Relaxed structures: amorphous In0.8Ta0.2O1.7 on GaN

The learned potential PET-MAD made the insulator by melting and quenching. DFT then relaxed each cell, the stacks only partly.

A periodic stack with two interfaces, and hydrogen caps where the channel is cut (Ga120H18In35N120O84Ta9), relaxed in r2SCAN:
386
Lattice="9.5674 5.5237 0 -9.5674 5.5237 0 0 0 47.2759" pbc="T T T"
Ga -1.632 2.729 0.026
Ga 1.534 2.719 0.011
Ga -6.435 5.531 0.024
Ga 3.092 5.506 -0.002
Ga 1.537 8.253 0.018
Ga 4.719 8.276 0.029
Ga -0.028 11.01 0.068
Ga -0.083 5.515 0.15
N -4.838 4.597 0.645
N 4.705 4.581 0.588
N 7.898 4.611 0.626
N -3.245 7.347 0.553
N 6.323 7.353 0.627
N -0.043 1.803 0.662
N 3.149 1.843 0.663
N -1.665 4.565 0.678
N 1.528 4.565 0.652
N 3.124 7.339 0.653
N -0.078 7.382 0.672
N 1.569 10.088 0.655
Ga -3.197 7.364 2.549
Ga -0.003 1.839 2.603
Ga 3.19 1.845 2.594
Ga -4.789 4.604 2.587
Ga -1.611 4.595 2.611
Ga 1.594 4.594 2.602
Ga 4.775 4.598 2.56
Ga 7.958 4.605 2.579
Ga -0.012 7.377 2.607
Ga 3.18 7.362 2.597
Ga 6.372 7.36 2.581
Ga 1.597 10.121 2.602
N 0 0 3.237
N -4.784 2.762 3.237
N -1.595 2.762 3.237
N 1.595 2.762 3.237
N 4.784 2.762 3.237
N -6.378 5.524 3.237
N -3.189 5.524 3.237
N 0 5.524 3.237
N 3.189 5.524 3.237
N 6.378 5.524 3.237
N -1.595 8.286 3.237
N 1.595 8.286 3.237
Ga 0 0 5.194
Ga -4.784 2.762 5.194
Ga -1.595 2.762 5.194
Ga 1.595 2.762 5.194
Ga 4.784 2.762 5.194
Ga -6.378 5.524 5.194
Ga -3.189 5.524 5.194
Ga 0 5.524 5.194
Ga 3.189 5.524 5.194
Ga 6.378 5.524 5.194
Ga -1.595 8.286 5.194
Ga 1.595 8.286 5.194
N -3.189 1.841 5.835
N 0 1.841 5.835
N 3.189 1.841 5.835
N -7.973 4.603 5.835
N -4.784 4.603 5.835
N -1.595 4.603 5.835
N 1.595 4.603 5.835
N 4.784 4.603 5.835
N 7.973 4.603 5.835
N -3.189 7.365 5.835
N 0 7.365 5.835
N 3.189 7.365 5.835
Ga -3.189 1.841 7.792
Ga 0 1.841 7.792
Ga 3.189 1.841 7.792
Ga -7.973 4.603 7.792
Ga -4.784 4.603 7.792
Ga -1.595 4.603 7.792
Ga 1.595 4.603 7.792
Ga 4.784 4.603 7.792
Ga 7.973 4.603 7.792
Ga -3.189 7.365 7.792
Ga 0 7.365 7.792
Ga 3.189 7.365 7.792
N 0 0 8.432
N -4.784 2.762 8.432
N -1.595 2.762 8.432
N 1.595 2.762 8.432
N 4.784 2.762 8.432
N -6.378 5.524 8.432
N -3.189 5.524 8.432
N 0 5.524 8.432
N 3.189 5.524 8.432
N 6.378 5.524 8.432
N -1.595 8.286 8.432
N 1.595 8.286 8.432
Ga 0 0 10.389
Ga -4.784 2.762 10.389
Ga -1.595 2.762 10.389
Ga 1.595 2.762 10.389
Ga 4.784 2.762 10.389
Ga -6.378 5.524 10.389
Ga -3.189 5.524 10.389
Ga 0 5.524 10.389
Ga 3.189 5.524 10.389
Ga 6.378 5.524 10.389
Ga -1.595 8.286 10.389
Ga 1.595 8.286 10.389
N -3.189 1.841 11.029
N 0 1.841 11.029
N 3.189 1.841 11.029
N -7.973 4.603 11.029
N -4.784 4.603 11.029
N -1.595 4.603 11.029
N 1.595 4.603 11.029
N 4.784 4.603 11.029
N 7.973 4.603 11.029
N -3.189 7.365 11.029
N 0 7.365 11.029
N 3.189 7.365 11.029
H -3.189 1.841 12.049
H 0 1.841 12.049
H 3.189 1.841 12.049
H -7.973 4.603 12.049
H -1.595 4.603 12.049
H 4.784 4.603 12.049
H -3.189 7.365 12.049
H 0 7.365 12.049
H 3.189 7.365 12.049
H -3.189 1.841 16.009
H 0 1.841 16.009
H 3.189 1.841 16.009
H -7.973 4.603 16.009
H -1.595 4.603 16.009
H 4.784 4.603 16.009
H -3.189 7.365 16.009
H 0 7.365 16.009
H 3.189 7.365 16.009
N -3.189 1.841 17.029
N 0 1.841 17.029
N 3.189 1.841 17.029
N -7.973 4.603 17.029
N -4.784 4.603 17.029
N -1.595 4.603 17.029
N 1.595 4.603 17.029
N 4.784 4.603 17.029
N 7.973 4.603 17.029
N -3.189 7.365 17.029
N 0 7.365 17.029
N 3.189 7.365 17.029
Ga 0 0 17.669
Ga -4.784 2.762 17.669
Ga -1.595 2.762 17.669
Ga 1.595 2.762 17.669
Ga 4.784 2.762 17.669
Ga -6.378 5.524 17.669
Ga -3.189 5.524 17.669
Ga 0 5.524 17.669
Ga 3.189 5.524 17.669
Ga 6.378 5.524 17.669
Ga -1.595 8.286 17.669
Ga 1.595 8.286 17.669
N 0 0 19.626
N -4.784 2.762 19.626
N -1.595 2.762 19.626
N 1.595 2.762 19.626
N 4.784 2.762 19.626
N -6.378 5.524 19.626
N -3.189 5.524 19.626
N 0 5.524 19.626
N 3.189 5.524 19.626
N 6.378 5.524 19.626
N -1.595 8.286 19.626
N 1.595 8.286 19.626
Ga -3.189 1.841 20.266
Ga 0 1.841 20.266
Ga 3.189 1.841 20.266
Ga -7.973 4.603 20.266
Ga -4.784 4.603 20.266
Ga -1.595 4.603 20.266
Ga 1.595 4.603 20.266
Ga 4.784 4.603 20.266
Ga 7.973 4.603 20.266
Ga -3.189 7.365 20.266
Ga 0 7.365 20.266
Ga 3.189 7.365 20.266
N -3.189 1.841 22.223
N 0 1.841 22.223
N 3.189 1.841 22.223
N -7.973 4.603 22.223
N -4.784 4.603 22.223
N -1.595 4.603 22.223
N 1.595 4.603 22.223
N 4.784 4.603 22.223
N 7.973 4.603 22.223
N -3.189 7.365 22.223
N 0 7.365 22.223
N 3.189 7.365 22.223
Ga 0 0 22.863
Ga -4.784 2.762 22.863
Ga -1.595 2.762 22.863
Ga 1.595 2.762 22.863
Ga 4.784 2.762 22.863
Ga -6.378 5.524 22.863
Ga -3.189 5.524 22.863
Ga 0 5.524 22.863
Ga 3.189 5.524 22.863
Ga 6.378 5.524 22.863
Ga -1.595 8.286 22.863
Ga 1.595 8.286 22.863
N 0 0 24.82
N -4.784 2.762 24.82
N -1.595 2.762 24.82
N 1.595 2.762 24.82
N 4.784 2.762 24.82
N -6.378 5.524 24.82
N -3.189 5.524 24.82
N 0 5.524 24.82
N 3.189 5.524 24.82
N 6.378 5.524 24.82
N -1.595 8.286 24.82
N 1.595 8.286 24.82
Ga 6.371 7.36 25.439
Ga 0.02 1.837 25.475
Ga 3.19 1.846 25.497
Ga -7.967 4.609 25.45
Ga -4.782 4.6 25.478
Ga -1.586 4.609 25.457
Ga 1.598 4.602 25.471
Ga 4.79 4.602 25.477
Ga 7.98 4.61 25.482
Ga -3.185 7.376 25.464
Ga 0.003 7.369 25.458
Ga 3.203 7.367 25.471
N 0.072 1.839 27.434
N -7.917 4.622 27.384
N -4.746 4.607 27.44
N -1.543 4.612 27.419
N 1.628 4.621 27.409
N 4.822 4.605 27.432
N 8.024 4.643 27.437
N -3.145 7.401 27.395
N 0.056 7.395 27.402
N 3.259 7.387 27.432
N 6.387 7.352 27.359
N -6.353 7.378 27.478
Ga -1.581 2.726 27.919
Ga 3.233 5.538 28.047
Ga -3.139 5.561 28.008
Ga 0.049 5.571 28.032
Ga 1.654 8.314 27.976
Ga -4.707 2.766 28.104
Ga -9.506 5.524 28.079
Ga -6.338 5.53 28.065
Ga 6.415 5.528 28.057
Ga -4.731 8.289 28.086
Ga -1.538 8.316 28.095
Ga 1.632 2.801 28.152
O -1.604 2.528 29.736
O -3.134 5.715 29.826
O -9.054 5.286 29.881
O 0.086 5.647 29.92
O 3.193 5.583 29.883
O 6.377 5.767 29.895
O -4.729 8.301 29.944
O -1.442 8.364 29.877
O 1.836 8.377 29.855
O -4.344 2.807 29.957
O 1.577 3.032 30.005
O -6.335 5.298 29.957
In -0.428 3.831 30.71
In 1.673 6.608 30.939
In -2.962 7.569 30.888
In 3.332 3.789 30.996
Ta -7.789 4.505 30.961
Ta 6.513 7.206 31.037
In -4.387 4.682 31.073
O -2.562 3.688 31.942
O -1.356 1.14 31.978
O -6.07 4.021 32.137
O 0.96 8.407 32.264
O 5.386 6.745 32.445
O 0.284 3.206 32.508
O 2.427 5.414 32.484
O -8.302 5.652 32.486
O -3.721 6.286 32.508
O -1.981 8.37 32.745
O 4.406 3.547 32.795
O -0.407 5.997 32.986
Ta 0.065 1.397 33.123
Ta -0.347 7.874 33.492
In -2.274 4.981 33.584
In 4.392 5.459 33.745
In 1.092 4.6 33.899
In -3.762 8.018 33.978
In -5.829 3.637 34.089
O 1.316 2.356 34.586
O -1.045 1.113 34.656
O -0.577 9.287 34.828
O -3.849 4.082 34.864
O 5.87 4.483 35.031
O -2.288 6.669 35.015
O 4.089 7.312 35.033
O -7.404 4.355 35.15
O -0.599 4.351 35.211
O 2.793 4.785 35.213
O 0.833 7.235 35.165
O -5.055 7.123 35.458
In 2.914 2.773 35.933
In 7.666 5.099 35.865
In -0.247 2.452 36.132
In -3.872 5.701 36.324
Ta 0.845 9.247 36.337
In -3.919 2.51 36.443
In -0.607 6.167 36.496
In 2.609 6.547 36.466
O 0.034 10.792 36.994
O -2.042 1.704 37.086
O 1.408 2.41 37.371
O -2.189 5.209 37.422
O -0.538 8.103 37.373
O -4.748 4.118 37.471
O 4.594 6.442 37.477
O 2.201 8.459 37.468
O 1.149 5.674 37.702
O 3.852 3.504 37.777
O 6.931 4.388 37.82
Ta 5.137 4.789 38.194
In -1.306 1.273 39.136
In -6.005 3.675 39.053
In 2.278 2.754 39.212
In -1.291 8.693 39.234
In -2.374 4.956 39.414
In 1.222 6.243 39.73
O -2.5 2.785 39.806
O -2.579 7.086 39.917
O 5.171 5.051 39.954
O 0.509 1.938 40.133
O 8.694 5.05 40.092
O 3.037 7.42 40.08
O -4.307 4.733 40.317
O 3.885 2.384 40.444
O 2.056 4.439 40.516
O -7.145 4.656 40.475
O -0.581 5.076 40.545
O 0.125 7.82 40.59
In -8.765 5.586 41.355
In -4.42 6.604 41.437
In 3.967 4.273 41.513
In -3.269 3.304 41.697
In 0.374 3.446 41.732
In -1.416 6.857 41.807
In 2.581 8.478 41.839
O -3.168 8.034 42.463
O -2.701 5.231 42.574
O -1.507 2.755 42.739
O -4.988 3.043 42.824
O 0.988 1.542 42.886
O 5.13 5.277 42.867
O 2.505 6.758 43.046
O 1.249 9.677 42.958
O 2.997 3.337 43.086
O -5.651 6.169 43.101
O 0.401 4.833 43.307
O 8.236 4.874 43.358
O -0.204 7.438 43.448
In 6.24 3.881 44.048
In -0.696 1.312 44.156
In 4.455 6.643 44.24
Ta 3.004 1.973 44.3
In -1.578 4.485 44.305
Ta 1.176 6.259 44.344
Ta -0.105 9.255 44.298
In -4.977 4.599 44.382
O 4.526 2.725 45.298
O -3.236 5.192 45.406
O 6.033 5.569 45.38
O 2.736 5.725 45.436
O 1.188 8.107 45.435
O -1.701 8.605 45.374
O 1.585 2.471 45.462
O -1.485 2.704 45.463
O -6.384 5.708 45.474
O 4.486 8.307 45.481
O 0.117 10.824 45.5
O -0.203 5.583 45.605
Ga 4.707 2.739 47.195
Ga -3.238 5.474 47.238
Ga 6.297 5.526 47.204
Ga -1.658 8.298 47.222

A periodic stack with two interfaces, and hydrogen caps where the channel is cut (Ga120H18In35N120O84Ta9), relaxed in r2SCAN:
386
Lattice="9.5674 5.5237 0 -9.5674 5.5237 0 0 0 47.3132" pbc="T T T"
Ga 1.64 2.826 -0.004
Ga -3.13 5.522 0.029
Ga -1.593 8.278 0.011
Ga 1.608 8.315 0.033
Ga 0.029 0.017 0.059
Ga -6.341 5.53 0.079
Ga 3.173 5.537 0.103
N -3.172 1.831 0.588
N 0.044 1.876 0.63
N 3.202 1.866 0.627
N -4.729 4.58 0.645
N -1.54 4.607 0.627
N 4.816 4.636 0.616
N -3.195 7.365 0.637
N 0.022 7.372 0.625
N -1.573 10.126 0.642
N -7.947 4.629 0.679
N 1.589 4.624 0.693
N 3.193 7.386 0.67
Ga 0.007 1.851 2.585
Ga 3.191 1.85 2.584
Ga -7.971 4.607 2.612
Ga -4.772 4.596 2.596
Ga -1.584 4.604 2.583
Ga 1.587 4.605 2.616
Ga 4.795 4.605 2.576
Ga 7.97 4.603 2.589
Ga -3.195 7.366 2.584
Ga 0.003 7.363 2.581
Ga 3.191 7.372 2.607
Ga 6.379 7.36 2.562
N 0 0 3.237
N -4.784 2.762 3.237
N -1.595 2.762 3.237
N 1.595 2.762 3.237
N 4.784 2.762 3.237
N -6.378 5.524 3.237
N -3.189 5.524 3.237
N 0 5.524 3.237
N 3.189 5.524 3.237
N 6.378 5.524 3.237
N -1.595 8.286 3.237
N 1.595 8.286 3.237
Ga 0 0 5.194
Ga -4.784 2.762 5.194
Ga -1.595 2.762 5.194
Ga 1.595 2.762 5.194
Ga 4.784 2.762 5.194
Ga -6.378 5.524 5.194
Ga -3.189 5.524 5.194
Ga 0 5.524 5.194
Ga 3.189 5.524 5.194
Ga 6.378 5.524 5.194
Ga -1.595 8.286 5.194
Ga 1.595 8.286 5.194
N -3.189 1.841 5.835
N 0 1.841 5.835
N 3.189 1.841 5.835
N -7.973 4.603 5.835
N -4.784 4.603 5.835
N -1.595 4.603 5.835
N 1.595 4.603 5.835
N 4.784 4.603 5.835
N 7.973 4.603 5.835
N -3.189 7.365 5.835
N 0 7.365 5.835
N 3.189 7.365 5.835
Ga -3.189 1.841 7.792
Ga 0 1.841 7.792
Ga 3.189 1.841 7.792
Ga -7.973 4.603 7.792
Ga -4.784 4.603 7.792
Ga -1.595 4.603 7.792
Ga 1.595 4.603 7.792
Ga 4.784 4.603 7.792
Ga 7.973 4.603 7.792
Ga -3.189 7.365 7.792
Ga 0 7.365 7.792
Ga 3.189 7.365 7.792
N 0 0 8.432
N -4.784 2.762 8.432
N -1.595 2.762 8.432
N 1.595 2.762 8.432
N 4.784 2.762 8.432
N -6.378 5.524 8.432
N -3.189 5.524 8.432
N 0 5.524 8.432
N 3.189 5.524 8.432
N 6.378 5.524 8.432
N -1.595 8.286 8.432
N 1.595 8.286 8.432
Ga 0 0 10.389
Ga -4.784 2.762 10.389
Ga -1.595 2.762 10.389
Ga 1.595 2.762 10.389
Ga 4.784 2.762 10.389
Ga -6.378 5.524 10.389
Ga -3.189 5.524 10.389
Ga 0 5.524 10.389
Ga 3.189 5.524 10.389
Ga 6.378 5.524 10.389
Ga -1.595 8.286 10.389
Ga 1.595 8.286 10.389
N -3.189 1.841 11.029
N 0 1.841 11.029
N 3.189 1.841 11.029
N -7.973 4.603 11.029
N -4.784 4.603 11.029
N -1.595 4.603 11.029
N 1.595 4.603 11.029
N 4.784 4.603 11.029
N 7.973 4.603 11.029
N -3.189 7.365 11.029
N 0 7.365 11.029
N 3.189 7.365 11.029
H -3.189 1.841 12.049
H 0 1.841 12.049
H 3.189 1.841 12.049
H -7.973 4.603 12.049
H -1.595 4.603 12.049
H 4.784 4.603 12.049
H -3.189 7.365 12.049
H 0 7.365 12.049
H 3.189 7.365 12.049
H -3.189 1.841 16.009
H 0 1.841 16.009
H 3.189 1.841 16.009
H -7.973 4.603 16.009
H -1.595 4.603 16.009
H 4.784 4.603 16.009
H -3.189 7.365 16.009
H 0 7.365 16.009
H 3.189 7.365 16.009
N -3.189 1.841 17.029
N 0 1.841 17.029
N 3.189 1.841 17.029
N -7.973 4.603 17.029
N -4.784 4.603 17.029
N -1.595 4.603 17.029
N 1.595 4.603 17.029
N 4.784 4.603 17.029
N 7.973 4.603 17.029
N -3.189 7.365 17.029
N 0 7.365 17.029
N 3.189 7.365 17.029
Ga 0 0 17.669
Ga -4.784 2.762 17.669
Ga -1.595 2.762 17.669
Ga 1.595 2.762 17.669
Ga 4.784 2.762 17.669
Ga -6.378 5.524 17.669
Ga -3.189 5.524 17.669
Ga 0 5.524 17.669
Ga 3.189 5.524 17.669
Ga 6.378 5.524 17.669
Ga -1.595 8.286 17.669
Ga 1.595 8.286 17.669
N 0 0 19.626
N -4.784 2.762 19.626
N -1.595 2.762 19.626
N 1.595 2.762 19.626
N 4.784 2.762 19.626
N -6.378 5.524 19.626
N -3.189 5.524 19.626
N 0 5.524 19.626
N 3.189 5.524 19.626
N 6.378 5.524 19.626
N -1.595 8.286 19.626
N 1.595 8.286 19.626
Ga -3.189 1.841 20.266
Ga 0 1.841 20.266
Ga 3.189 1.841 20.266
Ga -7.973 4.603 20.266
Ga -4.784 4.603 20.266
Ga -1.595 4.603 20.266
Ga 1.595 4.603 20.266
Ga 4.784 4.603 20.266
Ga 7.973 4.603 20.266
Ga -3.189 7.365 20.266
Ga 0 7.365 20.266
Ga 3.189 7.365 20.266
N -3.189 1.841 22.223
N 0 1.841 22.223
N 3.189 1.841 22.223
N -7.973 4.603 22.223
N -4.784 4.603 22.223
N -1.595 4.603 22.223
N 1.595 4.603 22.223
N 4.784 4.603 22.223
N 7.973 4.603 22.223
N -3.189 7.365 22.223
N 0 7.365 22.223
N 3.189 7.365 22.223
Ga 0 0 22.863
Ga -4.784 2.762 22.863
Ga -1.595 2.762 22.863
Ga 1.595 2.762 22.863
Ga 4.784 2.762 22.863
Ga -6.378 5.524 22.863
Ga -3.189 5.524 22.863
Ga 0 5.524 22.863
Ga 3.189 5.524 22.863
Ga 6.378 5.524 22.863
Ga -1.595 8.286 22.863
Ga 1.595 8.286 22.863
N 0 0 24.82
N -4.784 2.762 24.82
N -1.595 2.762 24.82
N 1.595 2.762 24.82
N 4.784 2.762 24.82
N -6.378 5.524 24.82
N -3.189 5.524 24.82
N 0 5.524 24.82
N 3.189 5.524 24.82
N 6.378 5.524 24.82
N -1.595 8.286 24.82
N 1.595 8.286 24.82
Ga 1.586 4.598 25.433
Ga -0.003 1.84 25.454
Ga 3.189 1.846 25.489
Ga -7.974 4.609 25.468
Ga -4.784 4.604 25.48
Ga -1.603 4.602 25.46
Ga 4.78 4.601 25.483
Ga 7.973 4.606 25.485
Ga -3.191 7.364 25.488
Ga -0.005 7.373 25.461
Ga 3.191 7.36 25.465
Ga 6.374 7.363 25.451
N 1.525 4.577 27.35
N -0.026 1.833 27.38
N -7.978 4.616 27.417
N -4.8 4.601 27.444
N -1.632 4.595 27.404
N 3.182 7.333 27.411
N -3.206 7.362 27.446
N -0.023 7.392 27.409
N 6.351 7.353 27.384
N 3.168 1.858 27.469
N 4.749 4.602 27.451
N 7.954 4.616 27.452
Ga -1.615 2.746 28.007
Ga 1.533 2.767 28.037
Ga -0.04 5.532 27.98
Ga 3.081 5.472 28.031
Ga 6.348 5.537 28.043
Ga 1.6 8.286 28.008
Ga 4.777 8.265 28.048
Ga 0 0.012 28.088
Ga 4.771 2.77 28.127
Ga -6.393 5.528 28.063
Ga -3.191 5.519 28.097
Ga -1.616 8.293 28.088
O -1.75 2.647 29.827
O 2.791 5.231 29.84
O -0.018 5.614 29.802
O 1.694 8.297 29.84
O 0.08 0.197 29.907
O 1.323 2.836 29.893
O 4.791 8.173 29.911
O -3.19 5.468 29.958
O -6.354 5.562 29.961
O 6.269 5.57 29.956
O -4.649 8.272 29.977
O -1.58 8.354 29.951
In 4.274 6.17 30.828
In 0.095 7.563 30.904
In -1.532 0.96 31.032
In 1.685 1.056 31.126
In -2.922 3.753 31.131
In 6.454 3.77 31.104
Ta 0.933 4.395 31.108
In -4.634 6.481 31.107
In 3.19 9.131 31.055
O -0.733 4.021 32.028
O 1.166 6.108 32.015
O -4.671 4.568 32.173
O 1.519 9.983 32.174
O 2.123 3.678 32.322
O 3.62 7.485 32.291
O 7.953 4.771 32.362
O 0.102 1.201 32.528
O -2.712 2.137 32.548
O 4.974 4.992 32.48
O -6.214 6.803 32.562
O -3.651 7.853 32.566
O -0.315 8.091 32.931
In 3.927 3.274 33.239
Ta 0.074 10.377 33.395
In 5.078 7.024 33.63
In -0.982 2.776 33.855
In -5.787 5.052 33.937
In 0.326 6.127 33.902
In -2.144 8.089 34.009
O -7.793 5.217 34.58
O 0.343 4.151 34.696
O -1.611 6.268 34.842
O -0.644 0.919 34.89
O 4.062 8.624 34.961
O -0.753 9.477 34.967
O -4.403 6.062 35.124
O -2.525 3.654 35.22
O 3.44 3.578 35.274
O 1.814 6.489 35.267
O 5.822 6.305 35.393
O -3.416 8.833 35.434
Ta -2.936 5.316 35.98
In 7.495 5.201 36.073
In 2.325 8.235 36.155
In 1.05 0.666 36.257
In 1.613 4.503 36.254
In 5.405 7.907 36.647
Ta 4.758 3.461 36.726
O -7.65 4.423 37.217
O 1.159 2.511 37.285
O -4.081 4.364 37.334
O 6.088 4.617 37.597
O 9.009 5.623 37.604
O -2.159 6.054 37.647
O 3.394 4.491 37.711
O 3.547 7.313 37.676
O -5.249 7.569 37.84
O 1.155 5.803 37.9
O -2.618 2.195 38.062
O -0.597 8.231 38.283
In -0.704 1.789 38.846
In 0.605 9.782 38.782
In 2.568 2.613 38.932
Ta 2.69 6.02 38.906
In -3.082 3.935 39.13
Ta -1.753 7.129 39.221
In 6.284 4.931 39.633
O 1.208 1.274 39.795
O -2.827 8.47 39.921
O 2.015 4.314 40.021
O 4.49 5.829 40.006
O -1.133 3.384 40.163
O -3.113 5.751 40.169
O 7.759 6.145 40.311
O 2.237 7.154 40.366
O -0.503 6.506 40.512
O -4.397 3.508 40.796
O 0.91 9.649 40.756
In 0.256 4.573 41.22
O -5.834 6.096 41.415
In 4.089 7.295 41.504
In -8.131 5.906 41.644
Ta -4.2 5.314 41.716
In -2.06 2.016 41.835
In 0.77 7.845 41.803
O -2.278 3.956 42.62
O -0.587 0.841 42.847
O 5.686 6.963 42.848
O 0.484 5.952 42.927
O -3.269 6.564 42.93
O 2.72 8.167 42.88
O 0.924 3.411 42.989
O -0.778 8.49 43.034
O 3.153 5.277 43.147
O -4.898 4.508 43.451
O -7.747 5.215 43.511
In -1.316 6.698 44.109
Ta 1.644 4.824 44.197
Ta -6.687 3.933 44.305
In -1.259 10.027 44.345
In -3.189 3.535 44.435
In 0.153 1.938 44.46
In 4.719 5.98 44.454
In -4.587 6.608 44.595
O 6.509 5.398 45.341
O -1.548 2.75 45.445
O 4.695 2.863 45.433
O 1.564 3.149 45.444
O 0.176 5.615 45.389
O 4.685 8.125 45.393
O -0.035 0.144 45.548
O -2.963 5.49 45.456
O -1.629 8.263 45.503
O 1.782 8.612 45.542
O -6.061 5.406 45.571
O 2.986 5.54 45.594
Ga 6.437 5.505 47.227
Ga -1.561 2.761 47.3
Ga 4.794 2.805 47.25
Ga 0.042 5.54 47.265
Ga 4.774 8.263 47.294
